Relaxed structures from a DFT study of F on Te's site at the coherent twin boundary on (111) in CdTe (F-43m)

They can include metastable forms and reference structures, such as a clean host or a free molecule. Learned potentials proposed many of the starting structures, and made any amorphous part.

A guest at one site (Cd120FTe119, charge +1), relaxed in r2SCAN:
240
Lattice="13.9106 -8.0313 0 0 16.0625 0 0 0 37.8799" pbc="T T T"
Cd 11.59 -4.032 0.008
Cd 4.619 -0.001 0.019
Cd 2.308 4.001 0.02
Cd 6.917 3.993 0.045
Cd 13.898 8.025 0
Cd 2.303 12.054 0.008
Te 9.261 -0.016 2.833
Te 13.893 -0.012 2.824
Te 11.56 3.993 2.819
Te 4.617 8.028 2.833
Te 9.238 8.015 2.819
Te 6.936 12.038 2.824
Te 11.596 -4.045 2.863
Te 4.612 -0.006 2.879
Te 2.301 3.997 2.879
Te 6.879 3.971 2.905
Te 13.888 8.018 2.855
Te 2.295 12.064 2.863
Cd 11.553 6.67 3.738
Cd 6.945 -1.355 3.768
Cd 11.58 -1.355 3.764
Cd 2.292 -1.323 3.828
Cd 0 2.646 3.828
Cd 9.244 2.662 3.766
Cd 13.886 2.666 3.75
Cd 2.3 6.692 3.768
Cd 6.928 6.674 3.766
Cd 4.616 10.707 3.764
Cd 9.251 10.693 3.75
Cd 4.563 2.634 3.915
Te 11.58 -1.359 6.615
Te 6.95 -1.344 6.617
Te 13.874 2.64 6.598
Te 9.243 2.661 6.618
Te 2.311 6.691 6.617
Te 6.926 6.673 6.618
Te 11.545 6.665 6.582
Te 4.613 10.708 6.615
Te 9.224 10.695 6.598
Te 13.87 -5.376 6.707
Te 2.28 14.7 6.706
Te 4.473 2.582 6.808
Cd 6.917 1.34 7.53
Cd 4.619 5.32 7.53
Cd 13.839 5.304 7.524
Cd 11.513 9.332 7.524
Cd 9.264 -2.698 7.556
Cd 13.905 -2.659 7.566
Cd 11.558 1.314 7.563
Cd 9.244 5.337 7.565
Cd 2.296 9.372 7.556
Cd 6.918 9.352 7.563
Cd 4.65 13.371 7.566
Cd 2.122 1.225 7.812
F 1.694 0.978 10.162
Te 9.297 -2.668 10.404
Te 4.56 -2.529 10.406
Te 7.034 1.294 10.395
Te 11.665 1.291 10.409
Te 0.091 5.212 10.406
Te 9.226 5.325 10.414
Te 4.639 5.443 10.396
Te 13.848 5.378 10.37
Te 11.582 9.302 10.37
Te 2.339 9.384 10.404
Te 6.951 9.455 10.41
Cd 2.167 -1.151 11.183
Cd 0.087 2.451 11.183
Cd 11.671 -1.412 11.347
Cd 4.613 10.812 11.348
Cd 9.313 -5.335 11.363
Cd 6.966 -1.381 11.399
Cd 9.367 2.641 11.366
Cd 2.287 6.722 11.399
Cd 11.522 6.652 11.385
Cd 6.972 6.79 11.367
Cd 0.037 10.732 11.363
Cd 5.241 3.025 11.582
Te 2.337 -1.228 14.038
Te 0.106 2.637 14.038
Te 9.328 -5.35 14.19
Te 7.01 -1.337 14.213
Te 11.654 -1.339 14.178
Te 9.309 2.683 14.199
Te 2.348 6.738 14.213
Te 6.979 6.718 14.199
Te 11.615 6.705 14.207
Te 0.032 10.752 14.19
Te 4.669 10.761 14.178
Te 4.676 2.699 14.262
Cd 11.694 -4.039 15.067
Cd 0.031 0.017 15.146
Cd 4.675 -0.029 15.129
Cd 2.313 4.062 15.129
Cd 2.35 12.145 15.066
Cd 7.009 -4.019 15.16
Cd 9.34 0.004 15.15
Cd 11.618 4.033 15.165
Cd 7.023 4.053 15.195
Cd 9.302 8.044 15.165
Cd 0.025 8.078 15.16
Cd 4.674 8.085 15.151
Te 11.655 -4.015 17.913
Te 2.351 12.099 17.913
Te 6.993 -4.006 17.986
Te 0.031 0.017 17.965
Te 4.66 0.013 17.957
Te 9.312 0.005 17.978
Te 2.343 4.028 17.956
Te 6.99 4.035 18.01
Te 11.621 4.03 17.992
Te 9.301 8.047 17.992
Te 0.028 8.058 17.985
Te 4.661 8.061 17.978
Cd 11.624 -6.67 18.927
Cd 4.668 -2.663 18.926
Cd 9.336 -2.684 18.906
Cd 6.987 1.339 18.924
Cd 2.346 1.354 18.927
Cd 11.618 1.355 18.949
Cd 0.029 5.373 18.926
Cd 4.654 5.38 18.924
Cd 2.344 9.427 18.906
Cd 6.983 9.383 18.95
Cd 0.036 13.401 18.927
Cd 9.313 5.376 18.958
Te 9.308 -2.673 21.744
Te 2.339 9.397 21.744
Te 11.62 -6.678 21.759
Te 4.66 -2.664 21.757
Te 6.977 1.346 21.758
Te 2.343 1.353 21.758
Te 11.613 1.35 21.778
Te 0.023 5.368 21.757
Te 4.654 5.369 21.758
Te 9.297 5.367 21.785
Te 6.976 9.382 21.778
Te 0.027 13.401 21.759
Cd 9.3 -5.343 22.72
Cd 2.344 -1.324 22.717
Cd 6.988 -1.335 22.705
Cd 11.614 -1.331 22.72
Cd 0.026 2.692 22.717
Cd 4.661 2.691 22.714
Cd 9.291 2.685 22.725
Cd 2.338 6.719 22.705
Cd 6.971 6.703 22.725
Cd 11.62 6.709 22.72
Cd 0.023 10.725 22.72
Cd 4.655 10.724 22.72
Te 6.973 -1.333 25.543
Te 2.332 6.705 25.543
Te 9.289 -5.347 25.555
Te 2.334 -1.327 25.553
Te 11.607 -1.332 25.555
Te 0.017 2.686 25.553
Te 4.651 2.685 25.55
Te 9.285 2.683 25.56
Te 6.966 6.7 25.56
Te 11.609 6.703 25.556
Te 0.014 10.719 25.555
Te 4.649 10.718 25.555
Cd 6.97 -4.007 26.508
Cd 11.608 -4.01 26.509
Cd 0.016 0.009 26.513
Cd 4.656 0.007 26.506
Cd 9.287 0.004 26.511
Cd 2.334 4.029 26.506
Cd 6.967 4.022 26.512
Cd 11.604 4.024 26.509
Cd 0.015 8.04 26.508
Cd 4.646 8.041 26.511
Cd 9.287 8.038 26.509
Cd 2.331 12.058 26.509
Te 6.961 -4.011 29.353
Te 11.599 -4.015 29.353
Te 0.002 0.002 29.358
Te 4.644 0.003 29.352
Te 9.279 0 29.356
Te 2.324 4.021 29.352
Te 6.958 4.017 29.356
Te 11.595 4.019 29.355
Te 0.007 8.034 29.353
Te 4.64 8.036 29.356
Te 9.277 8.032 29.355
Te 2.322 12.053 29.353
Cd 9.279 -5.352 30.299
Cd 2.325 -1.333 30.302
Cd 6.96 -1.336 30.308
Cd 11.599 -1.338 30.299
Cd 0.008 2.68 30.302
Cd 4.64 2.679 30.303
Cd 9.276 2.678 30.301
Cd 2.323 6.696 30.308
Cd 6.957 6.695 30.302
Cd 11.593 6.694 30.308
Cd 0.004 10.712 30.298
Cd 4.641 10.715 30.299
Te 13.908 -5.359 33.146
Te 11.593 -1.346 33.142
Te 4.631 2.674 33.148
Te 9.264 2.671 33.145
Te 13.906 2.677 33.141
Te 6.945 6.688 33.145
Te 4.631 10.713 33.142
Te 9.271 10.705 33.141
Te 2.313 14.724 33.145
Te 6.954 -1.341 33.152
Te 2.315 6.693 33.152
Te 11.578 6.685 33.153
Cd 4.63 -2.674 34.093
Cd 9.275 -2.683 34.088
Cd 2.314 1.336 34.094
Cd 6.947 1.336 34.097
Cd 11.587 1.333 34.075
Cd -0.001 5.347 34.093
Cd 4.63 5.349 34.098
Cd 9.257 5.344 34.097
Cd 13.904 5.354 34.087
Cd 2.314 9.374 34.087
Cd 6.948 9.369 34.075
Cd 11.588 9.365 34.087
Te 9.274 -2.692 36.936
Te 13.906 -2.692 36.942
Te 2.306 1.332 36.944
Te 6.938 1.329 36.948
Te 11.58 1.326 36.92
Te 4.619 5.344 36.948
Te 9.232 5.33 36.947
Te 13.893 5.35 36.935
Te 2.306 9.378 36.936
Te 6.938 9.365 36.92
Te 11.579 9.358 36.936
Te 4.621 13.389 36.942
Cd 9.264 -0.013 37.864
Cd 13.901 -0.008 37.856
Cd 11.57 4.005 37.851
Cd 4.621 8.029 37.864
Cd 9.252 8.018 37.851
Cd 6.943 12.042 37.855

A guest at one site (Cd120FTe119, charge +1), relaxed in r2SCAN:
240
Lattice="13.9106 -8.0313 0 0 16.0625 0 0 0 37.8799" pbc="T T T"
Cd 11.607 -4.054 0.014
Cd 2.318 3.982 0.007
Cd 6.939 3.978 0.014
Te 4.637 -0.031 2.844
Te 9.284 -0.034 2.821
Te 11.586 3.984 2.818
Te 0 7.994 2.818
Te 4.636 7.994 2.818
Te 9.263 7.997 2.82
Te 2.318 12.012 2.818
Te 6.961 12.015 2.818
Te -0.001 16.031 2.844
Te 11.629 -4.074 2.87
Te 2.318 3.975 2.863
Te 6.919 3.957 2.87
Cd 6.966 -1.372 3.749
Cd 13.907 2.642 3.739
Cd 11.581 6.659 3.749
Cd 4.64 10.673 3.739
Cd 11.596 -1.38 3.752
Cd 9.271 2.644 3.752
Cd 2.318 6.665 3.76
Cd 6.951 6.651 3.752
Cd 9.276 10.676 3.752
Cd 2.318 14.686 3.757
Cd 0.034 2.619 3.853
Cd 4.603 2.619 3.853
Te 6.973 -1.36 6.598
Te 11.596 -1.387 6.604
Te 9.283 2.649 6.604
Te 13.9 2.622 6.587
Te 6.951 6.644 6.605
Te 2.318 6.666 6.612
Te 11.575 6.671 6.597
Te 4.648 10.653 6.588
Te 9.265 10.68 6.603
Te 2.318 14.603 6.609
Te 0.082 2.585 6.729
Te 4.555 2.585 6.729
Cd 6.959 1.325 7.51
Cd 11.59 1.289 7.545
Cd 0.004 5.305 7.514
Cd 4.633 5.305 7.514
Cd 13.867 5.289 7.52
Cd 6.958 9.32 7.545
Cd 2.319 9.351 7.543
Cd 11.588 9.356 7.51
Cd 4.68 13.32 7.52
Cd 9.275 -2.71 7.554
Cd 9.273 5.322 7.554
Cd 2.319 1.112 7.74
F 2.319 0.622 9.897
Te 9.302 -2.672 10.406
Te 4.659 -2.638 10.363
Te 7.008 1.293 10.382
Te 11.619 1.373 10.394
Te 0.022 5.417 10.384
Te 4.615 5.417 10.384
Te 9.246 5.359 10.406
Te 13.889 5.394 10.363
Te 11.54 9.324 10.382
Te 2.319 9.394 10.394
Te 6.929 9.404 10.394
Cd 2.319 -1.234 11.096
Cd 6.978 -1.381 11.393
Cd 11.59 -1.283 11.362
Cd 9.307 2.684 11.361
Cd 11.57 6.65 11.394
Cd 6.958 6.749 11.363
Cd 2.319 6.755 11.422
Cd 9.241 10.715 11.361
Cd 0.022 10.757 11.354
Cd 4.616 10.757 11.354
Cd 13.393 -5.061 11.553
Cd 5.155 2.97 11.554
Te 2.319 -1.228 13.984
Te 9.285 -5.328 14.195
Te 6.971 -1.318 14.21
Te 11.602 -1.307 14.196
Te 9.264 2.704 14.196
Te 6.946 6.724 14.196
Te 11.577 6.713 14.21
Te 2.319 6.773 14.229
Te 0.002 10.768 14.183
Te 4.636 10.768 14.184
Te 0.013 2.702 14.252
Te 4.625 2.702 14.252
Cd 4.623 -0.028 15.129
Cd 2.319 12.171 15.057
Cd 0.015 16.035 15.128
Cd 6.966 -3.996 15.162
Cd 11.577 -3.971 15.191
Cd 9.286 0.032 15.163
Cd 13.891 0.072 15.167
Cd 11.583 4.035 15.162
Cd 2.319 4.118 15.167
Cd 6.971 4.06 15.191
Cd 4.658 8.103 15.167
Cd 9.262 8.064 15.163
Te 2.319 12.11 17.906
Te 6.957 -3.991 17.989
Te 11.594 -3.984 18.007
Te 0.008 0.023 17.955
Te 4.63 0.023 17.955
Te 9.276 0.025 17.99
Te 2.319 4.045 17.988
Te 6.954 4.047 18.007
Te 11.592 4.04 17.99
Te 0 8.073 17.991
Te 4.639 8.073 17.991
Te 9.273 8.057 17.99
Cd 11.6 -6.675 18.93
Cd 4.63 -2.652 18.928
Cd 2.319 1.359 18.932
Cd 6.949 1.357 18.931
Cd 0.005 5.396 18.946
Cd 4.633 5.396 18.946
Cd 2.319 9.442 18.906
Cd 0.008 13.41 18.928
Cd 9.267 -2.649 18.952
Cd 11.588 1.368 18.955
Cd 9.282 5.383 18.953
Cd 6.961 9.399 18.955
Te 2.319 9.405 21.744
Te 11.599 -6.677 21.763
Te 4.634 -2.657 21.759
Te 9.274 -2.659 21.78
Te 2.319 1.358 21.761
Te 6.95 1.354 21.763
Te 11.591 1.358 21.782
Te 0.003 5.378 21.775
Te 4.635 5.378 21.774
Te 9.275 5.372 21.78
Te 6.958 9.389 21.782
Te 0.004 13.405 21.759
Cd 9.282 -5.34 22.725
Cd 2.319 -1.319 22.719
Cd 6.951 -1.321 22.722
Cd 11.593 -1.32 22.73
Cd 0.002 2.697 22.72
Cd 4.635 2.697 22.72
Cd 9.267 2.691 22.725
Cd 2.319 6.731 22.714
Cd 6.956 6.711 22.729
Cd 11.598 6.71 22.722
Cd 0.003 10.73 22.721
Cd 4.635 10.73 22.721
Te 2.318 6.707 25.549
Te 9.277 -5.349 25.558
Te 2.318 -1.329 25.553
Te 6.953 -1.331 25.556
Te 11.593 -1.331 25.562
Te 0.002 2.685 25.554
Te 4.635 2.685 25.554
Te 9.271 2.683 25.558
Te 6.955 6.7 25.562
Te 11.594 6.7 25.556
Te 0.001 10.718 25.554
Te 4.636 10.718 25.554
Cd 6.957 -4.009 26.508
Cd 11.595 -4.01 26.512
Cd 0.001 0.008 26.512
Cd 4.636 0.008 26.512
Cd 9.272 0.005 26.512
Cd 2.318 4.028 26.505
Cd 6.953 4.021 26.512
Cd 11.591 4.022 26.508
Cd 0.001 8.041 26.511
Cd 4.636 8.041 26.511
Cd 9.275 8.036 26.512
Cd 2.319 12.057 26.508
Te 2.318 4.012 29.349
Te 11.594 -4.021 29.354
Te 4.639 -0.005 29.354
Te 9.274 -0.006 29.355
Te 6.953 4.01 29.354
Te 11.59 4.012 29.351
Te 0.001 8.028 29.354
Te 4.636 8.028 29.354
Te 9.273 8.026 29.355
Te 13.909 8.026 29.354
Te 2.318 12.045 29.351
Te 6.957 12.043 29.351
Cd 6.957 -1.345 30.303
Cd 11.594 -1.344 30.299
Cd 0.002 2.672 30.299
Cd 4.635 2.672 30.299
Cd 9.273 2.672 30.298
Cd 2.319 6.687 30.301
Cd 6.953 6.687 30.299
Cd 11.59 6.687 30.303
Cd 0 10.706 30.295
Cd 4.637 10.706 30.295
Cd 9.274 10.703 30.298
Cd 2.318 14.721 30.299
Te 6.962 -1.357 33.145
Te 11.596 -1.357 33.141
Te 0 2.659 33.141
Te 4.635 2.659 33.141
Te 9.272 2.661 33.139
Te 2.318 6.674 33.142
Te 6.95 6.674 33.141
Te 11.585 6.675 33.145
Te 0 10.697 33.136
Te 4.636 10.696 33.136
Te 9.274 10.692 33.139
Te 2.318 14.71 33.14
Cd 9.281 -2.697 34.088
Cd 2.318 1.322 34.086
Cd 6.954 1.322 34.082
Cd 11.593 1.322 34.073
Cd 0.001 5.333 34.087
Cd 4.635 5.333 34.087
Cd 9.265 5.334 34.088
Cd 13.909 5.341 34.08
Cd 2.318 9.354 34.071
Cd 6.953 9.353 34.073
Cd 11.592 9.353 34.083
Cd 4.638 13.373 34.08
Te 9.292 -2.712 36.935
Te 2.318 1.313 36.933
Te 6.956 1.31 36.929
Te 11.595 1.314 36.917
Te 0.004 5.32 36.934
Te 4.632 5.32 36.935
Te 9.255 5.319 36.935
Te 13.908 5.335 36.926
Te 2.318 9.345 36.916
Te 6.952 9.345 36.917
Te 11.591 9.342 36.929
Te 4.638 13.366 36.925
Cd 11.588 3.991 37.85
Cd 6.959 12.023 37.849
Cd 4.637 -0.022 37.871
Cd 9.279 -0.029 37.853
Cd 0.002 8.003 37.85
Cd 4.634 8.003 37.85
Cd 9.268 8.002 37.852
Cd 2.318 12.022 37.85
Cd -0.001 16.041 37.872

A guest at one site (Cd120FTe119, charge +1), relaxed in r2SCAN:
240
Lattice="13.9106 -8.0313 0 0 16.0625 0 0 0 37.8799" pbc="T T T"
Te 11.584 -4.01 2.824
Te 0.009 -0.001 2.838
Te 4.641 -0.002 2.828
Te 9.283 0.002 2.812
Te 2.324 4.009 2.838
Te 6.977 4.021 2.812
Te 11.601 4.011 2.823
Te 0.008 8.035 2.833
Te 4.646 8.027 2.822
Te 9.274 8.024 2.833
Te 2.324 12.026 2.812
Te 6.959 12.039 2.812
Cd 13.895 -5.345 3.743
Cd 6.97 -1.346 3.729
Cd 4.67 2.686 3.734
Cd 2.328 14.692 3.734
Cd 11.597 -1.331 3.759
Cd 9.284 2.672 3.759
Cd 2.328 6.694 3.753
Cd 6.954 6.689 3.776
Cd 11.596 6.685 3.753
Cd 0.003 10.712 3.776
Cd 4.647 10.703 3.759
Cd 9.27 10.701 3.759
Te 13.877 -5.335 6.623
Te 6.99 -1.358 6.579
Te 11.589 -1.325 6.609
Te 4.712 2.705 6.606
Te 9.282 2.673 6.606
Te 2.329 6.713 6.608
Te 6.942 6.677 6.626
Te 11.58 6.674 6.608
Te 0.007 10.728 6.626
Te 4.645 10.703 6.606
Te 9.261 10.705 6.609
Te 2.333 14.646 6.606
Cd 2.351 1.32 6.951
Cd 0.007 5.401 7.528
Cd 11.555 9.34 7.528
Cd 4.708 -2.694 7.562
Cd 9.292 -2.687 7.577
Cd 7.005 1.286 7.563
Cd 11.603 1.351 7.571
Cd 9.259 5.34 7.573
Cd 4.616 5.385 7.612
Cd 13.874 5.358 7.612
Cd 2.324 9.39 7.573
Cd 6.95 9.355 7.571
Te 4.684 -2.661 10.397
Te 9.328 -2.708 10.418
Te 6.965 1.29 10.398
Te 11.621 1.414 10.416
Te 4.574 5.159 10.443
Te 0.022 5.421 10.386
Te 9.276 5.358 10.415
Te 6.905 9.307 10.415
Te 11.546 9.317 10.386
Te 2.317 9.366 10.415
Te 0.138 13.538 10.443
F 2.993 0.949 10.908
Cd 7.02 -1.376 11.374
Cd 11.598 -1.259 11.36
Cd 2.508 -1.155 11.391
Cd 4.572 2.421 11.392
Cd 9.256 2.683 11.367
Cd 6.889 6.6 11.355
Cd 11.622 6.635 11.395
Cd 2.384 6.696 11.395
Cd 4.623 10.721 11.366
Cd 9.208 10.663 11.36
Cd 0.047 10.813 11.354
Cd 13.382 -5.048 11.571
Te 2.326 -1.295 14.203
Te 6.951 -1.337 14.206
Te 11.59 -1.333 14.193
Te 4.602 2.648 14.203
Te 9.259 2.672 14.197
Te 13.906 2.706 14.187
Te 2.31 6.719 14.214
Te 6.928 6.682 14.187
Te 11.565 6.686 14.214
Te 4.634 10.723 14.197
Te 9.268 10.707 14.193
Te 0.003 2.675 14.261
Cd 6.933 4.005 15.137
Cd 2.317 12.07 15.137
Cd 6.953 -4.01 15.161
Cd 11.564 -4 15.185
Cd 4.646 -0.006 15.212
Cd 9.267 -0.002 15.161
Cd 13.892 0.031 15.151
Cd 11.575 4.005 15.165
Cd 2.341 4.059 15.169
Cd 9.237 8.031 15.151
Cd 13.884 7.99 15.169
Cd 4.637 8.051 15.164
Te 13.903 -8.025 17.993
Te 11.579 -4.008 18.003
Te 4.64 -0.002 18.026
Te 9.272 0.004 17.991
Te 13.905 0.012 17.981
Te 2.309 4.019 17.993
Te 6.939 4.014 17.971
Te 11.583 4.017 17.991
Te 4.631 8.038 17.991
Te 9.261 8.03 17.981
Te 6.95 12.046 17.991
Te 2.311 12.061 17.971
Cd 13.903 -2.662 18.94
Cd 2.314 1.341 18.948
Cd 11.588 1.342 18.948
Cd 4.631 5.36 18.942
Cd 9.257 5.351 18.933
Cd 13.903 5.356 18.942
Cd 2.312 9.386 18.933
Cd 6.95 9.371 18.948
Cd 11.575 9.369 18.94
Cd 9.257 -2.668 18.952
Cd 6.961 1.349 18.953
Cd 4.631 13.375 18.953
Te 9.268 -2.675 21.782
Te 13.906 -2.673 21.771
Te 2.312 1.342 21.778
Te 6.954 1.343 21.782
Te 11.589 1.341 21.778
Te 4.632 5.357 21.772
Te 9.267 5.354 21.767
Te 13.906 5.356 21.772
Te 2.314 9.375 21.766
Te 6.951 9.37 21.778
Te 11.585 9.371 21.771
Te 4.632 13.384 21.782
Cd 13.903 -5.35 22.722
Cd 2.313 -1.337 22.725
Cd 6.95 -1.336 22.728
Cd 11.589 -1.336 22.726
Cd 4.632 2.68 22.725
Cd 9.273 2.682 22.728
Cd 13.909 2.68 22.724
Cd 2.314 6.698 22.719
Cd 6.952 6.692 22.724
Cd 11.585 6.693 22.719
Cd 4.632 10.706 22.728
Cd 9.269 10.709 22.727
Te 9.273 -5.355 25.561
Te 13.908 -5.353 25.556
Te 2.316 -1.338 25.559
Te 6.954 -1.338 25.562
Te 11.592 -1.339 25.56
Te 4.635 2.678 25.559
Te 9.274 2.678 25.562
Te 2.317 6.693 25.555
Te 6.954 6.692 25.559
Te 11.59 6.693 25.555
Te 0 10.709 25.559
Te 4.635 10.707 25.562
Cd 13.908 -8.03 26.507
Cd 6.954 -4.016 26.509
Cd 11.591 -4.016 26.51
Cd 4.634 0.001 26.509
Cd 9.273 0 26.51
Cd 2.316 4.017 26.507
Cd 6.954 4.015 26.51
Cd 11.593 4.017 26.509
Cd 0 8.032 26.508
Cd 4.635 8.029 26.509
Cd 9.273 8.03 26.509
Cd 2.318 12.048 26.509
Te 6.958 -4.018 29.353
Te 11.594 -4.017 29.354
Te 0.001 0 29.351
Te 4.638 -0.001 29.353
Te 9.277 -0.002 29.353
Te 2.319 4.014 29.351
Te 6.957 4.013 29.353
Te 11.594 4.015 29.353
Te 0.003 8.031 29.352
Te 4.638 8.029 29.353
Te 9.275 8.029 29.352
Te 2.321 12.047 29.353
Cd 9.277 -5.357 30.294
Cd 2.32 -1.339 30.294
Cd 6.958 -1.34 30.292
Cd 11.596 -1.34 30.295
Cd 0.002 2.676 30.297
Cd 4.637 2.676 30.294
Cd 9.276 2.675 30.294
Cd 2.32 6.69 30.294
Cd 6.957 6.69 30.294
Cd 11.595 6.692 30.294
Cd 0.003 10.708 30.294
Cd 4.639 10.706 30.294
Te 9.279 -5.358 33.137
Te 2.322 -1.339 33.136
Te 6.96 -1.341 33.134
Te 11.598 -1.341 33.137
Te 0.003 2.675 33.14
Te 4.639 2.674 33.136
Te 9.278 2.674 33.136
Te 2.321 6.689 33.136
Te 6.958 6.688 33.136
Te 11.597 6.692 33.136
Te 0.006 10.708 33.136
Te 4.641 10.706 33.136
Cd 11.596 -6.696 34.079
Cd 4.641 -2.679 34.071
Cd 9.279 -2.68 34.069
Cd 2.322 1.337 34.076
Cd 6.959 1.335 34.071
Cd 11.599 1.337 34.07
Cd 0.005 5.352 34.079
Cd 4.639 5.351 34.075
Cd 9.279 5.352 34.071
Cd 2.323 9.366 34.071
Cd 6.96 9.365 34.07
Cd 0.004 13.385 34.074
Te 4.642 -2.678 36.917
Te 9.279 -2.68 36.916
Te 2.322 1.337 36.924
Te 6.959 1.335 36.917
Te 11.602 1.337 36.916
Te 4.638 5.349 36.922
Te 0.006 5.353 36.928
Te 9.283 5.353 36.918
Te 2.324 9.363 36.917
Te 6.962 9.363 36.916
Te 11.596 9.365 36.928
Te 0.005 13.387 36.922
Cd 9.282 -0.001 37.843
Cd 6.963 4.014 37.841
Cd 2.324 12.041 37.841
Cd 6.96 12.041 37.843
Cd 11.596 -4.018 37.851
Cd 0.006 -0.001 37.863
Cd 4.641 -0.002 37.854
Cd 2.322 4.012 37.863
Cd 11.599 4.012 37.853
Cd 0.006 8.032 37.862
Cd 4.644 8.028 37.853
Cd 9.276 8.027 37.862
